Relaxed structures: In0.9375Al0.0625Sb/In0.875Ga0.125Sb on In0.875Ga0.125Sb(001)

Each layer is strained to the substrate's lattice, and an alloy is one quasirandom cell.

Bulk In0.9375Al0.0625Sb, strained in its (001) plane (In0.9375Al0.0625Sb), relaxed in r2SCAN+rVV10:
{"group": "P-4m2", "cell": {"a": 9.157, "c": 13.059}, "sites": [["Al", "1d", 0, 0, 0.5], ["In", "1a", 0, 0, 0], ["In", "1b", 0.5, 0.5, 0], ["In", "1c", 0.5, 0.5, 0.5], ["In", "2g", 0, 0.5, 0.0003], ["In", "2g", 0, 0.5, 0.4996], ["In", "8l", 0.2478, 0.2485, 0.2518], ["Sb", "4j", 0, 0.2403, 0.3811], ["Sb", "4j", 0, 0.25, 0.875], ["Sb", "4k", 0.249, 0.5, 0.1268], ["Sb", "4k", 0.25, 0.5, 0.625]]}

A superlattice of the two layers (1 Al, 3 Ga, 44 In and 48 Sb atoms), relaxed in r2SCAN:
96
Lattice="9.157 0 0 0 9.157 0 0 0 39.0055" pbc="T T T"
In 0.011 0.011 0.764
In 4.567 0.011 0.827
In 0.012 4.569 0.818
In 4.567 4.568 0.834
Sb 6.884 0.009 2.427
Sb 6.872 4.57 2.448
Sb 2.273 0.017 2.459
Sb 2.285 4.563 2.481
In 2.284 2.284 4.143
In 6.873 2.285 4.091
In 2.284 6.873 4.086
In 6.873 6.873 4.068
Sb 4.585 6.871 5.713
Sb 9.151 6.869 5.721
Sb 4.602 2.287 5.76
Sb 9.133 2.289 5.768
In 4.603 4.598 7.382
In 9.132 4.598 7.385
In 4.604 9.138 7.382
In 9.132 9.138 7.385
Sb 2.288 4.58 8.989
Sb 2.289 9.156 8.982
Sb 6.869 4.668 9.075
Sb 6.868 9.068 9.069
In 2.285 2.285 10.62
In 6.871 2.286 10.619
In 2.286 6.872 10.621
Al 6.871 6.872 10.619
Sb 4.579 2.285 12.245
Sb 4.668 6.873 12.157
Sb 9.068 6.882 12.176
Sb 9.156 2.276 12.264
In 4.598 4.604 13.834
In 9.138 4.604 13.842
In 4.597 9.132 13.85
In 9.137 9.132 13.898
Sb 2.293 4.603 15.45
Sb 6.864 4.585 15.497
Sb 2.314 9.135 15.5
Sb 6.841 9.151 15.547
In 2.316 2.313 17.096
In 2.315 6.846 17.148
In 6.841 2.312 17.152
In 6.841 6.846 17.169
Sb 0.016 2.291 18.722
Sb 4.563 2.39 18.819
Sb 4.57 6.77 18.848
Sb 0.008 6.866 18.753
In 0.01 0.011 20.368
In 4.568 0.011 20.371
In 0.01 4.568 20.374
Ga 4.57 4.57 20.375
Sb 2.383 4.561 21.934
Sb 6.776 4.569 21.904
Sb 2.288 0.018 22.017
Sb 6.869 0.008 21.985
In 6.851 2.31 23.598
In 2.305 6.847 23.59
In 6.85 6.846 23.575
In 2.307 2.311 23.654
Sb 4.583 6.867 25.235
Sb 9.151 6.856 25.206
Sb 4.605 2.288 25.289
Sb 9.131 2.298 25.259
In 4.604 4.601 26.893
In 9.129 4.6 26.883
In 4.603 9.133 26.897
In 9.129 9.132 26.889
Sb 2.286 4.579 28.475
Sb 2.296 9.156 28.501
Sb 6.869 4.674 28.568
Sb 6.856 9.058 28.593
In 2.311 2.304 30.122
In 6.851 2.302 30.12
Ga 6.852 6.849 30.124
In 2.306 6.852 30.122
Sb 9.062 6.866 31.628
Sb 0.001 2.286 31.718
Sb 4.672 6.781 31.703
Sb 4.584 2.38 31.793
Ga 4.604 4.603 33.286
In 9.138 4.602 33.304
In 4.602 9.134 33.301
In 9.134 9.128 33.307
Sb 2.392 4.608 34.811
Sb 6.77 4.585 34.863
Sb 2.292 9.133 34.908
Sb 6.866 9.153 34.963
In 2.313 2.318 36.48
In 6.845 2.319 36.545
In 2.314 6.842 36.536
In 6.844 6.841 36.559
Sb 0.018 2.317 38.131
Sb 4.56 2.293 38.182
Sb 0.009 6.842 38.162
Sb 4.57 6.864 38.215
